Relaxed structures from a DFT study of CH2 adsorbed on Si(100)-(2×1), with one Cl on each dimer atom

They can include metastable forms and reference structures, such as a clean host or a free molecule. Learned potentials proposed many of the starting structures, and made any amorphous part.

A slab (CCl8H18Si56), relaxed in r2SCAN+rVV10 with the first 32 atoms held:
83
Lattice="10.8715 0 0 0 10.8715 0 0 0 28" pbc="T T F"
H 0.805 0.805 5.004
H 6.24 0.804 5
H 1.913 1.913 5.004
H 7.35 1.914 5
H 3.523 3.523 5.004
H 8.958 3.522 5
H 4.63 4.63 5.004
H 10.068 4.632 5
H 0.804 6.24 5
H 6.241 6.241 5.004
H 7.348 7.348 5.004
H 1.914 7.35 5
H 3.522 8.958 5
H 8.959 8.959 5.004
H 4.632 10.068 5
H 10.066 10.066 5.004
Si 0 0 5.927
Si 5.436 0 5.927
Si 2.718 2.718 5.927
Si 8.154 2.718 5.927
Si 0 5.436 5.927
Si 5.436 5.436 5.927
Si 2.718 8.154 5.927
Si 8.154 8.154 5.927
Si 4.077 1.359 7.286
Si 9.513 1.359 7.286
Si 1.359 4.077 7.286
Si 6.795 4.077 7.286
Si 4.077 6.795 7.286
Si 9.513 6.795 7.286
Si 1.359 9.513 7.286
Si 6.795 9.513 7.286
Si 8.13 0.024 8.648
Si 10.85 2.735 8.635
Si 8.172 5.411 8.644
Si 2.698 5.456 8.639
Si 0.016 8.138 8.644
Si 5.419 8.175 8.634
Si 2.743 10.854 8.644
Si 5.462 2.692 8.652
Si 1.353 1.36 9.922
Si 4.076 4.078 9.925
Si 6.794 6.801 9.922
Si 9.508 9.517 9.934
Si 6.8 1.354 10.098
Si 9.495 4.045 10.064
Si 1.358 6.796 10.063
Si 4.109 9.531 10.064
Si 2.714 2.718 11.246
Si 5.437 5.441 11.245
Si 10.861 0.016 11.258
Si 8.139 8.165 11.258
Si 10.844 5.423 11.423
Si 2.731 8.181 11.423
Si 8.156 2.703 11.511
Si 5.452 10.869 11.511
Si 4.019 1.446 12.729
Si 1.366 4.018 12.697
Si 6.708 4.135 12.729
Si 4.136 6.788 12.697
Si 9.442 6.829 12.682
Si 1.326 9.584 12.683
Si 9.567 1.262 12.793
Si 6.892 9.458 12.793
Si 3.353 4.801 13.608
Si 2.232 0.503 13.919
Si 0.518 2.206 13.941
Si 7.652 5.922 13.919
Si 5.948 7.636 13.941
Si 10.465 8.56 13.865
Si 8.767 10.259 14.017
Si 5.093 3.061 14.064
Cl 6.533 1.622 14.97
Cl 0.26 7.895 15.712
Cl 2.741 0.033 15.871
Cl 0.077 2.747 15.888
C 4.65 3.503 15.904
Cl 3.339 4.813 15.935
Cl 8.121 5.414 15.871
Cl 5.408 8.076 15.887
Cl 8.613 10.412 16.071
H 4.223 2.663 16.449
H 5.491 3.932 16.449

A slab (CCl8H18Si56), relaxed in r2SCAN+rVV10 with the first 32 atoms held:
83
Lattice="10.8715 0 0 0 10.8715 0 0 0 28" pbc="T T F"
H 0.805 0.805 5.004
H 6.24 0.804 5
H 1.913 1.913 5.004
H 7.35 1.914 5
H 3.523 3.523 5.004
H 8.958 3.522 5
H 4.63 4.63 5.004
H 10.068 4.632 5
H 0.804 6.24 5
H 6.241 6.241 5.004
H 7.348 7.348 5.004
H 1.914 7.35 5
H 3.522 8.958 5
H 8.959 8.959 5.004
H 4.632 10.068 5
H 10.066 10.066 5.004
Si 0 0 5.927
Si 5.436 0 5.927
Si 2.718 2.718 5.927
Si 8.154 2.718 5.927
Si 0 5.436 5.927
Si 5.436 5.436 5.927
Si 2.718 8.154 5.927
Si 8.154 8.154 5.927
Si 4.077 1.359 7.286
Si 9.513 1.359 7.286
Si 1.359 4.077 7.286
Si 6.795 4.077 7.286
Si 4.077 6.795 7.286
Si 9.513 6.795 7.286
Si 1.359 9.513 7.286
Si 6.795 9.513 7.286
Si 2.695 5.448 8.628
Si 0.012 8.131 8.629
Si 5.43 8.168 8.619
Si 2.732 10.866 8.619
Si 8.148 0.019 8.657
Si 5.455 2.712 8.657
Si 10.856 2.723 8.663
Si 8.159 5.42 8.663
Si 1.359 1.31 9.966
Si 4.06 4.101 9.953
Si 1.341 6.776 10.033
Si 6.746 6.795 9.966
Si 4.11 9.545 9.991
Si 9.537 9.496 9.953
Si 6.802 1.366 10.076
Si 9.528 4.093 10.083
Si 2.715 2.707 11.251
Si 5.324 5.509 11.329
Si 2.738 8.176 11.283
Si 8.143 8.15 11.251
Si 0.073 10.76 11.329
Si 5.432 10.868 11.449
Si 8.168 2.732 11.454
Si 0.014 5.449 11.506
Si 9.605 1.278 12.7
Si 4.014 1.402 12.713
Si 1.447 4 12.749
Si 6.714 4.169 12.7
Si 9.437 6.883 12.749
Si 6.838 9.45 12.713
Si 3.825 6.998 13.112
Si 1.562 9.261 13.113
Si 0.516 2.183 13.937
Si 4.991 3.163 13.924
Si 7.619 5.952 13.937
Si 8.598 10.427 13.924
Si 2.247 0.485 13.983
Si 3.281 4.835 13.999
Si 5.921 7.682 13.982
Si 10.271 8.716 14
C 2.429 7.865 14.212
H 1.665 7.101 14.408
H 2.761 8.196 15.204
Cl 8.087 0.111 15.835
Cl 5.547 2.651 15.834
Cl 10.837 2.666 15.86
Cl 8.102 5.402 15.86
Cl 2.785 0.207 15.96
Cl 2.796 5.033 16.003
Cl 5.642 8.221 15.959
Cl 10.468 8.232 16.004
